Relaxed surfaces of Rb2Sr2TiNb2O10 (Ccc2)

Miller indices refer to the conventional cell with roughly a = 5.6 Å, b = 30.5 Å, c = 5.6 Å. A slab's termination, or an adsorbate's site, needn't be the most stable one. Unless it was free, the lattice is the bulk crystal's, which may come from another functional.

A (010) slab (4 Nb, 20 O, 4 Rb, 4 Sr and 2 Ti atoms), relaxed in r2SCAN:
34
Lattice="5.6391 0 0 0 5.6491 0 0 0 28.4329" pbc="T T F"
Rb 4.256 2.613 7.952
Rb 1.384 5.437 7.952
O 1.468 2.583 8.342
O 4.171 5.408 8.342
Nb 1.407 2.654 10.18
Nb 4.232 5.478 10.18
O 0.107 1.051 10.305
O 5.533 3.875 10.305
O 2.908 1.245 10.436
O 2.732 4.069 10.436
O 1.3 2.536 12.29
Sr 4.238 2.681 12.327
O 4.339 5.36 12.29
Sr 1.402 5.505 12.327
O 2.836 1.148 14.142
O 2.803 3.972 14.142
Ti 1.41 2.712 14.216
Ti 4.229 5.536 14.216
O 5.622 1.148 14.291
O 0.017 3.972 14.291
O 1.52 2.536 16.143
Sr 4.221 2.681 16.106
O 4.119 5.36 16.143
Sr 1.418 5.505 16.106
O 5.551 1.245 17.997
O 0.088 4.069 17.997
O 2.713 1.051 18.128
O 2.926 3.875 18.128
Nb 1.413 2.654 18.253
Nb 4.226 5.478 18.253
O 1.351 2.583 20.091
O 4.288 5.408 20.091
Rb 4.203 2.613 20.48
Rb 1.436 5.437 20.48

A (111) slab (12 Nb, 60 O, 12 Rb, 12 Sr and 6 Ti atoms), relaxed in r2SCAN with the first 36 atoms held:
102
Lattice="7.982 0 0 1.992 15.2751 0 0 0 27.4443" pbc="T T F"
O 8.698 11.777 11.581
Rb 2.825 14.129 11.928
Rb 6.837 14.132 11.907
O 0.853 1.836 12.263
O 4.788 1.829 12.318
O 6.804 3.818 12.446
Nb 0.872 3.654 12.581
Nb 4.866 3.654 12.578
O 2.813 3.891 12.635
O 4.845 5.761 12.715
O 8.715 5.746 12.835
O 2.793 7.603 13.045
Ti 4.904 7.648 13.146
Ti 8.895 7.648 13.146
O 6.784 7.718 13.06
O 8.836 9.582 13.219
O 4.724 9.567 13.339
O 2.813 11.529 13.462
O 6.804 11.41 13.626
Nb 4.863 11.653 13.635
Nb 8.857 11.653 13.632
O 4.844 13.491 13.798
O 8.779 13.483 13.854
Rb 2.832 1.183 14.247
Rb 6.844 1.185 14.226
O 0.723 3.545 14.522
O 4.892 3.641 14.534
Sr 6.885 5.516 14.848
Sr 2.883 5.514 14.859
O 4.814 7.345 15.001
O 8.805 7.46 15.017
Sr 2.894 9.267 15.342
Sr 6.874 9.266 15.354
O 8.883 11.16 15.525
O 4.714 11.255 15.538
Rb 2.854 13.611 15.864
Rb 6.852 10.036 6.981
Rb 2.812 14.848 7.468
O 4.814 3.216 7.659
O 0.815 2.981 7.929
O 4.812 6.63 8.288
O 8.756 6.601 8.318
Nb 4.866 4.683 8.642
O 4.712 10.134 8.65
Nb 0.877 4.617 8.685
O 2.803 4.8 8.784
O 8.857 10.106 8.756
O 6.818 4.764 8.87
O 4.675 13.485 8.912
O 8.929 13.485 8.908
Ti 4.912 8.239 9.204
Ti 8.986 8.193 9.217
O 6.725 8.381 9.24
O 2.793 8.224 9.392
O 6.806 11.7 9.598
Nb 4.843 11.817 9.599
Nb 8.88 11.836 9.648
Rb 2.914 2.041 9.853
Rb 6.791 2.068 9.92
O 2.812 11.683 9.912
O 4.749 4.186 10.516
O 0.877 4.289 10.568
Sr 2.873 6.06 11.047
O 8.746 7.901 11.031
O 4.832 7.983 11.044
Sr 6.857 6.09 11.05
Sr 6.855 9.769 11.529
O 4.921 11.647 11.521
Sr 2.873 9.741 11.567
Rb 6.823 13.561 15.984
O 0.831 1.254 16.402
O 4.839 1.258 16.372
O 2.831 3.313 16.454
O 6.823 3.342 16.569
Nb 0.849 3.098 16.65
Nb 4.839 3.097 16.658
O 0.867 5.227 16.661
O 4.794 5.219 16.741
O 2.833 7.146 17.01
O 6.825 7.081 16.995
Ti 4.853 7.153 17.136
Ti 8.842 7.155 17.136
O 4.864 9.016 17.142
O 8.783 9.007 17.217
O 6.82 10.96 17.425
O 2.833 10.891 17.489
Nb 4.826 11.233 17.724
Nb 8.834 11.225 17.721
O 8.85 13.038 17.841
O 4.805 13.041 17.883
Rb 2.839 0.642 18.401
Rb 6.834 0.611 18.381
O 0.872 3.225 18.518
O 4.783 3.177 18.525
Sr 2.842 5.038 18.495
Sr 6.841 5.042 18.508
O 8.819 6.81 18.954
O 4.837 6.876 18.964
Sr 2.842 8.915 19.028
Sr 6.828 8.922 19.009
O 4.84 10.444 19.402
O 8.806 10.473 19.413

A (111) slab (12 Nb, 60 O, 12 Rb, 12 Sr and 6 Ti atoms), relaxed in r2SCAN with the first 36 atoms held:
102
Lattice="7.982 0 0 1.992 15.2751 0 0 0 27.7494" pbc="T T F"
Rb 2.854 13.611 11.886
Rb 6.823 13.608 11.907
O 4.851 1.315 12.242
O 0.804 1.308 12.297
O 2.82 3.297 12.425
Nb 0.882 3.133 12.557
Nb 4.87 3.133 12.56
O 6.811 3.369 12.614
O 0.861 5.24 12.694
O 4.731 5.224 12.814
O 6.791 7.082 13.024
O 2.8 7.197 13.039
Ti 4.911 7.127 13.125
Ti 8.902 7.127 13.125
O 4.852 9.061 13.198
O 8.722 9.045 13.318
O 6.811 11.007 13.441
O 2.82 10.889 13.605
Nb 4.873 11.132 13.611
Nb 8.861 11.131 13.614
O 4.795 12.962 13.833
O 8.842 12.969 13.777
Rb 2.861 0.664 14.205
Rb 6.83 0.661 14.226
O 4.721 3.024 14.501
O 0.908 3.119 14.513
Sr 2.901 4.994 14.827
Sr 6.881 4.993 14.838
O 8.812 6.824 14.98
O 4.821 6.939 14.996
Sr 2.89 8.745 15.333
Sr 6.892 8.746 15.321
O 4.899 10.638 15.504
O 8.712 10.734 15.517
Rb 6.852 13.089 15.843
Rb 2.839 13.087 15.864
Rb 2.856 9.549 6.956
O 0.845 2.639 7.641
Rb 6.815 0.799 7.657
O 4.79 2.642 7.685
O 4.759 6.086 8.318
O 0.827 6.061 8.362
Nb 0.881 4.096 8.664
Nb 4.892 4.126 8.665
O 4.882 9.56 8.734
O 8.694 9.572 8.651
O 6.811 4.265 8.768
O 8.785 12.894 8.845
O 2.818 4.21 8.864
O 4.814 13.007 9.083
Ti 5.001 7.688 9.212
Ti 8.909 7.698 9.208
O 2.738 7.835 9.261
O 6.787 7.672 9.411
O 2.813 11.083 9.639
Nb 4.862 11.329 9.649
Nb 8.816 11.281 9.58
Rb 2.876 1.397 9.688
O 6.805 11.187 9.92
O 0.785 3.699 10.549
O 4.852 3.789 10.572
Sr 2.871 5.548 10.995
Sr 6.875 5.502 11.004
O 4.763 7.399 11.048
O 8.825 7.481 11.071
Sr 2.865 9.24 11.478
Sr 6.866 9.214 11.513
O 8.906 11.148 11.557
O 4.692 11.221 11.577
O 0.847 0.735 16.356
O 4.841 0.726 16.382
O 6.829 2.81 16.425
O 2.84 2.801 16.534
Nb 0.86 2.581 16.56
Nb 4.849 2.579 16.551
O 4.841 4.721 16.649
O 0.836 4.713 16.726
O 2.838 6.607 16.975
O 6.83 6.607 16.984
Ti 0.868 6.616 17.064
Ti 4.874 6.622 17.066
O 8.808 8.514 17.142
O 4.854 8.505 17.211
O 2.837 10.409 17.394
O 6.832 10.437 17.529
Nb 4.854 10.669 17.647
Nb 8.831 10.678 17.643
O 4.733 12.484 17.915
O 8.937 12.487 17.951
Rb 2.859 0.252 18.278
Rb 6.831 0.276 18.301
Sr 2.866 4.498 18.448
Sr 6.843 4.489 18.448
O 0.801 2.665 18.461
O 4.865 2.705 18.453
O 4.831 6.316 18.918
O 0.843 6.382 18.928
Sr 2.85 8.283 18.918
Sr 6.86 8.333 18.961
O 4.721 9.99 19.404
O 8.932 9.959 19.391
Rb 2.844 11.966 20.075

A (112) slab (20 Nb, 100 O, 20 Rb, 20 Sr and 10 Ti atoms), relaxed in r2SCAN with the first 70 atoms held:
170
Lattice="12.6139 0 0 2.521 15.1968 0 0 0 29.5601" pbc="T T F"
Ti 13.822 7.607 12.307
O 13.822 9.543 12.278
Sr 7.507 9.496 12.431
O 9.424 3.784 12.526
O 3.015 3.779 12.576
Nb 13.799 11.631 12.591
O 13.731 13.472 12.702
Rb 7.485 13.86 12.734
O 3.021 7.507 12.806
O 9.356 7.509 12.792
Rb 11.271 1.265 12.951
O 4.903 1.653 12.983
O 3.072 11.447 13.046
O 9.255 11.442 13.108
Nb 4.971 3.486 13.179
O 4.994 5.597 13.216
Sr 11.293 5.619 13.375
Ti 4.994 7.502 13.565
O 4.842 9.432 13.612
O 6.858 3.592 13.658
O 13.041 3.587 13.72
Sr 11.279 9.39 13.696
Nb 4.967 11.526 13.851
O 4.974 13.37 13.925
Rb 11.244 13.754 14.005
O 6.807 7.518 14.074
O 13.142 7.519 14.06
Rb 2.416 1.159 14.222
O 8.76 1.551 14.206
Nb 8.753 3.381 14.439
O 13.21 11.237 14.414
O 6.801 11.232 14.465
Sr 2.451 5.514 14.64
O 8.628 5.486 14.551
Ti 8.78 7.397 14.824
O 8.78 9.333 14.795
Sr 2.465 9.286 14.948
O 4.382 3.574 15.042
O 10.587 3.569 15.093
Nb 8.757 11.421 15.108
O 8.689 13.262 15.219
O 4.314 7.299 15.309
O 10.592 7.298 15.323
Rb 2.443 13.65 15.25
Rb 6.229 1.055 15.467
O 12.475 1.443 15.5
O 4.213 11.232 15.625
O 10.644 11.238 15.563
Nb 12.543 3.277 15.696
O 12.566 5.388 15.733
Sr 6.251 5.409 15.892
Ti 12.566 7.292 16.082
O 12.414 9.222 16.129
O 1.816 3.383 16.175
O 7.999 3.377 16.237
Sr 6.237 9.18 16.213
Nb 12.539 11.316 16.368
O 12.546 13.16 16.442
Rb 6.202 13.544 16.522
O 1.764 7.308 16.591
O 8.1 7.309 16.577
Rb 9.988 0.949 16.739
O 3.718 1.341 16.723
O 8.168 11.027 16.931
Nb 3.711 3.172 16.956
O 14.373 11.023 16.982
O 3.586 5.276 17.067
Sr 10.023 5.304 17.157
Ti 3.738 7.187 17.34
O 3.738 9.124 17.311
O 1.848 3.263 7.057
O 1.918 6.352 7.803
O 14.677 13.02 8.001
Nb 2.549 4.514 8.089
O 1.891 9.756 8.071
Rb 8.933 13.37 8.347
O 4.329 4.304 8.497
Ti 2.495 8.003 8.576
O 6.412 2.519 8.692
Rb 12.593 1.917 8.756
Nb 2.488 11.48 8.771
O 6.258 6.093 9.019
O 4.133 7.933 9.106
O 6.339 13.113 9.21
O 6.368 9.634 9.325
O 4.22 11.353 9.347
Nb 6.264 4.133 9.421
O 10.805 11.662 9.533
O 1.807 4.165 9.765
Sr 12.581 5.957 9.812
Ti 6.326 7.781 9.784
O 10.072 2.372 9.859
Rb 12.516 13.879 9.916
Nb 6.301 11.472 9.972
Rb 3.825 1.658 10.137
O 1.649 7.851 10.142
O 10.197 5.839 10.197
Sr 12.337 9.802 10.153
O 7.99 4.243 10.26
O 14.236 11.56 10.428
O 8.02 7.658 10.462
O 8.103 11.498 10.553
Nb 9.912 3.957 10.713
O 10.015 9.487 11.03
O 5.387 3.903 11.073
Sr 3.694 5.834 11.06
Ti 9.876 7.703 11.103
O 11.905 3.977 11.153
Nb 10.01 11.805 11.246
O 9.951 13.644 11.265
O 1.202 1.843 11.437
O 11.846 7.609 11.429
O 5.536 7.696 11.43
Sr 3.706 9.568 11.385
Rb 3.785 13.854 11.401
Rb 7.511 1.425 11.591
O 5.59 11.414 11.726
O 1.215 5.707 11.914
Nb 1.142 3.6 11.997
O 11.868 11.438 11.973
Sr 7.413 5.732 12.366
O 11.93 3.329 17.443
O 5.607 3.384 17.398
Sr 9.972 9.064 17.543
O 5.597 7.101 17.676
O 11.847 7.161 17.732
Nb 3.688 11.193 17.807
O 3.624 13.051 17.896
O 5.606 10.975 17.996
Rb 9.908 13.419 18.047
O 7.31 1.137 18.094
O 11.694 11.074 18.092
O 7.437 5.173 18.203
Rb 1.146 1.055 18.322
Nb 7.446 2.983 18.305
O 9.286 3.179 18.628
Ti 7.489 7.037 18.578
O 7.374 8.988 18.573
O 3.228 3.253 18.755
Sr 1.058 5.029 18.781
O 9.284 7.08 18.993
Sr 13.891 8.736 19.007
Nb 7.437 11.13 19.038
O 3.301 7.08 19.108
O 7.257 12.972 19.106
O 11.093 1.044 19.267
Sr 5.045 5.06 19.35
Rb 13.822 13.314 19.377
Rb 4.848 0.93 19.452
O 11.035 5.039 19.469
O 3.313 10.686 19.528
O 9.246 10.841 19.521
Nb 11.194 2.875 19.715
Sr 5.093 8.832 19.697
O 6.736 3.222 20.022
O 11.001 8.973 20.016
Nb 11.44 10.923 20.007
O 12.98 3.058 20.054
Ti 11.209 6.869 20.061
O 6.768 6.905 20.289
O 12.979 6.885 20.266
O 13.164 10.682 20.437
O 6.647 10.566 20.643
O 11.149 12.637 20.582
Sr 8.82 4.894 20.717
Rb 4.913 12.664 20.765
Rb 8.797 0.609 20.861
Sr 8.699 8.673 20.919
O 10.199 2.929 21.258
O 10.155 6.785 21.519

A (001) slab (8 Nb, 40 O, 8 Rb, 8 Sr and 4 Ti atoms), relaxed in r2SCAN with the first 28 atoms held:
68
Lattice="5.6391 0 0 -2.8196 15.1442 0 0 0 27.1281" pbc="T T F"
O 1.449 1.695 12.14
O 1.325 5.645 12.096
O 1.495 9.499 12.096
O 1.37 13.45 12.14
Rb 4.244 1.306 12.167
Nb 1.408 3.538 12.209
Sr 4.237 5.68 12.232
Sr -1.418 9.464 12.232
Nb 1.412 11.606 12.209
Rb -1.425 13.839 12.167
Ti 1.41 7.572 12.265
O -0.069 3.684 13.473
O 2.804 7.514 13.529
O 0.016 7.63 13.529
O 2.889 11.461 13.473
O 2.763 3.78 13.599
O 0.057 11.364 13.599
O 4.315 5.645 14.92
O -1.495 9.499 14.92
Rb 1.395 1.306 14.992
O 4.19 1.695 14.965
Nb 4.232 3.538 15.034
Nb -1.412 11.606 15.034
O -1.37 13.45 14.965
Rb 1.425 13.839 14.992
Sr 1.402 5.68 15.056
Ti -1.41 7.572 15.09
Sr 1.418 9.464 15.056
O 2.672 3.97 8.148
O 0.147 11.175 8.148
O -1.084 5.849 8.864
O 3.904 9.296 8.864
Rb 1.396 1.388 9.015
Rb 1.424 13.756 9.015
O 4.263 1.849 9.064
O -1.443 13.296 9.064
Nb 4.048 3.639 9.302
Nb -1.229 11.505 9.302
Sr 1.368 5.561 9.507
Ti -1.41 7.572 9.478
Sr 1.452 9.583 9.507
O 0.154 3.773 10.472
O 2.665 11.371 10.472
O 2.812 7.414 10.572
O 0.007 7.73 10.572
O 2.987 3.88 10.831
O -0.168 11.264 10.831
O 0.277 3.617 16.08
O 2.543 11.527 16.08
O 0.006 7.571 16.264
O 2.814 7.573 16.264
O 3.045 3.745 16.437
O -0.225 11.4 16.437
Nb 1.097 3.635 17.8
O 1.597 5.511 17.812
O 1.223 9.633 17.812
Nb 1.722 11.509 17.8
Sr 4.13 5.853 18.075
Ti 1.41 7.572 18.078
Sr -1.31 9.291 18.075
O 1.649 1.907 18.162
O 1.171 13.238 18.162
Rb 4.23 1.241 18.414
Rb -1.411 13.904 18.414
O -0.4 3.744 18.795
O 3.219 11.401 18.795
O -0.015 7.483 19.064
O 2.835 7.662 19.064

A (110) slab (8 Nb, 40 O, 8 Rb, 8 Sr and 4 Ti atoms), relaxed in r2SCAN with the first 28 atoms held:
68
Lattice="5.6491 0 0 0 15.4045 0 0 0 28.4059" pbc="T T F"
O 1.091 11.796 12.145
Nb 5.476 3.736 12.152
O 3.916 11.77 12.282
Sr 2.674 5.841 12.549
O 5.363 5.792 12.619
Ti 5.532 7.702 12.888
Sr 2.674 9.564 13.226
O 5.363 9.612 13.157
O 3.916 3.634 13.494
O 1.091 3.609 13.63
Nb 5.476 11.668 13.624
O 5.407 13.473 14.003
Rb 2.61 13.866 14.02
O 1.147 7.504 14.269
O 3.971 7.498 14.3
Rb 5.434 1.028 14.498
O 2.583 1.401 14.623
Nb 2.651 3.221 14.919
O 1.217 11.183 14.912
O 4.041 11.162 15.024
O 2.538 5.307 15.223
Sr 5.499 5.327 15.305
Ti 2.708 7.186 15.66
Sr 5.499 9.045 16.014
O 2.538 9.065 16.096
O 4.041 3.21 16.296
O 1.217 3.19 16.407
Nb 2.651 11.151 16.4
Rb 5.364 2.413 8.21
O 4.34 4.941 8.259
O 2.31 3.038 8.577
O 4.32 8.463 9.089
Nb 2.886 4.607 9.278
O 2.261 6.525 9.4
O 4.313 12.065 9.645
Sr 5.529 6.373 9.912
Ti 2.894 8.27 10.044
O 2.321 10.136 10.232
Sr 5.537 10.092 10.587
Nb 2.875 12.073 10.735
O 2.416 13.84 10.688
O 1.111 4.325 10.835
O 3.906 4.331 10.855
Rb 5.425 14.341 11.051
Rb 2.565 1.668 11.403
O 1.059 7.958 11.463
O 3.837 7.905 11.575
O 5.369 1.952 11.676
O 2.536 12.958 16.767
O 1.012 6.889 16.955
O 3.879 6.853 17.073
Rb 5.373 13.276 17.123
Rb 2.584 0.554 17.507
O 0.998 10.685 17.63
O 3.86 10.633 17.817
O 5.206 1.104 17.874
Nb 0.076 2.855 17.882
Sr 2.718 4.779 17.962
O 5.115 4.733 18.425
Ti 0.071 6.6 18.503
Sr 2.709 8.498 18.636
O 1.484 2.815 19.003
O 5.119 8.387 19.046
Nb 0.039 10.342 19.228
O 1.499 6.423 19.459
O 5.161 11.892 20.002
O 1.509 9.965 20.215
Rb 2.55 12.462 20.389

A (112) slab (20 Nb, 100 O, 20 Rb, 20 Sr and 10 Ti atoms), relaxed in r2SCAN with the first 61 atoms held:
170
Lattice="12.6139 0 0 2.521 15.1968 0 0 0 28.3512" pbc="T T F"
O 9.255 11.442 11.885
Nb 4.971 3.486 11.956
O 4.994 5.597 11.993
Sr 11.293 5.619 12.152
Ti 4.994 7.502 12.342
O 6.858 3.592 12.435
O 4.842 9.432 12.39
O 13.041 3.587 12.497
Sr 11.279 9.39 12.473
Nb 4.967 11.526 12.628
O 4.974 13.37 12.702
O 13.142 7.519 12.837
Rb 11.244 13.754 12.782
O 6.807 7.518 12.851
Rb 2.416 1.159 12.999
O 8.76 1.551 12.983
Nb 8.753 3.381 13.216
O 6.801 11.232 13.242
O 13.21 11.237 13.191
O 8.628 5.486 13.328
Sr 2.451 5.514 13.417
Ti 8.78 7.397 13.601
O 8.78 9.333 13.572
Sr 2.465 9.286 13.725
O 4.382 3.574 13.819
O 10.587 3.569 13.87
Nb 8.757 11.421 13.885
O 8.689 13.262 13.996
Rb 2.443 13.65 14.027
O 4.314 7.299 14.086
O 10.592 7.298 14.1
Rb 6.229 1.055 14.244
O 12.475 1.443 14.277
O 10.644 11.238 14.34
O 4.213 11.232 14.402
Nb 12.543 3.277 14.473
O 12.566 5.388 14.51
Sr 6.251 5.409 14.669
Ti 12.566 7.292 14.859
O 12.414 9.222 14.906
O 1.816 3.383 14.952
O 7.999 3.377 15.014
Sr 6.237 9.18 14.99
Nb 12.539 11.316 15.145
O 12.546 13.16 15.219
Rb 6.202 13.544 15.299
O 1.764 7.308 15.368
O 8.1 7.309 15.354
Rb 9.988 0.949 15.516
O 3.718 1.341 15.5
Nb 3.711 3.172 15.733
O 8.168 11.027 15.708
O 3.586 5.276 15.844
O 14.373 11.023 15.759
Sr 10.023 5.304 15.934
Ti 3.738 7.187 16.117
O 3.738 9.124 16.088
Sr 10.037 9.076 16.241
O 11.954 3.364 16.336
O 5.545 3.36 16.387
Nb 3.715 11.212 16.401
O 5.725 3.096 7.14
Rb 12.72 2.113 7.744
O 5.681 6.179 7.844
Nb 6.247 4.38 8.23
O 4.481 11.469 8.217
O 10.944 11.574 8.332
O 10.121 2.463 8.442
O 6.319 9.538 8.391
Rb 12.499 13.724 8.563
Sr 12.817 5.977 8.661
Ti 6.403 7.816 8.714
O 8.008 4.25 8.821
O 10.306 5.823 8.792
O 6.215 13.583 8.809
Rb 3.834 1.568 8.862
O 1.809 4.094 8.856
Nb 6.144 11.77 8.869
Sr 12.505 9.808 9.012
O 1.808 7.75 9.171
O 8.064 7.422 9.261
O 8.138 11.511 9.331
Nb 10.015 4.011 9.379
O 14.207 11.529 9.463
Sr 3.542 5.898 9.792
O 11.876 3.936 9.932
O 5.397 3.992 9.858
Ti 9.959 7.664 9.88
O 9.978 9.429 9.863
Sr 3.546 9.805 9.925
Nb 9.975 11.821 9.877
Rb 3.63 13.77 9.994
O 10.097 13.645 10.074
Rb 7.579 1.389 10.227
O 11.824 7.57 10.222
O 1.162 1.752 10.306
O 5.479 7.654 10.257
Nb 1.244 3.586 10.638
O 5.682 11.408 10.69
O 1.152 5.682 10.911
O 11.813 11.404 10.865
Sr 7.43 5.733 11.127
Ti 1.28 7.67 11.081
O 9.392 3.853 11.19
O 13.781 9.519 11.169
Sr 7.596 9.683 11.226
Nb 13.726 11.74 11.284
O 3.059 3.728 11.377
O 13.716 13.59 11.388
Rb 7.537 13.829 11.386
O 5 1.696 11.564
O 9.419 7.329 11.572
Rb 11.308 1.314 11.677
O 3.062 7.514 11.66
O 3.084 11.47 11.844
O 11.905 7.234 16.615
Rb 9.886 13.425 16.587
O 5.516 7.084 16.673
O 3.561 13.018 16.679
Rb 1.085 0.848 16.822
O 7.434 1.159 16.906
O 5.581 11.064 16.85
O 7.576 5.193 16.99
O 11.775 11.062 17.006
Nb 7.519 3.01 17.069
Sr 1.001 5.137 17.228
Ti 7.551 7.02 17.347
Sr 13.717 8.848 17.329
O 9.391 3.212 17.404
O 7.344 8.996 17.377
O 2.97 3.09 17.549
Nb 7.399 11.055 17.748
O 9.407 7.209 17.786
O 2.952 7.246 17.856
Rb 13.698 13.475 17.936
O 7.44 12.908 17.993
O 11.126 1.062 18.077
Rb 5.013 0.865 18.321
O 11.166 5.1 18.298
O 3.253 10.684 18.334
O 9.328 10.773 18.251
Nb 11.242 2.877 18.428
Sr 5.073 4.912 18.773
Sr 5.119 8.63 18.76
Nb 11.228 10.934 18.849
O 6.99 3.225 18.851
Ti 11.286 6.861 18.85
O 13.075 3.062 18.968
O 7.035 6.865 19.117
O 13.119 7.069 19.092
O 11.126 9.12 19.221
O 13.196 11.004 19.344
O 2.362 0.967 19.361
Nb 2.443 2.792 19.369
O 2.321 4.992 19.423
Rb 4.796 13.244 19.41
Sr 8.868 4.915 19.488
O 6.82 10.56 19.472
Ti 2.512 6.771 19.637
Rb 8.748 0.839 19.685
Sr 8.718 8.598 19.731
O 10.839 12.419 19.839
O 10.284 2.976 19.973
Nb 2.302 10.554 19.985
O 4.204 6.799 20.127
O 4.037 3.047 20.185
O 10.26 6.763 20.294
O 2.437 8.778 20.393
Rb 8.327 12.578 20.704
O 3.045 11.734 21.08
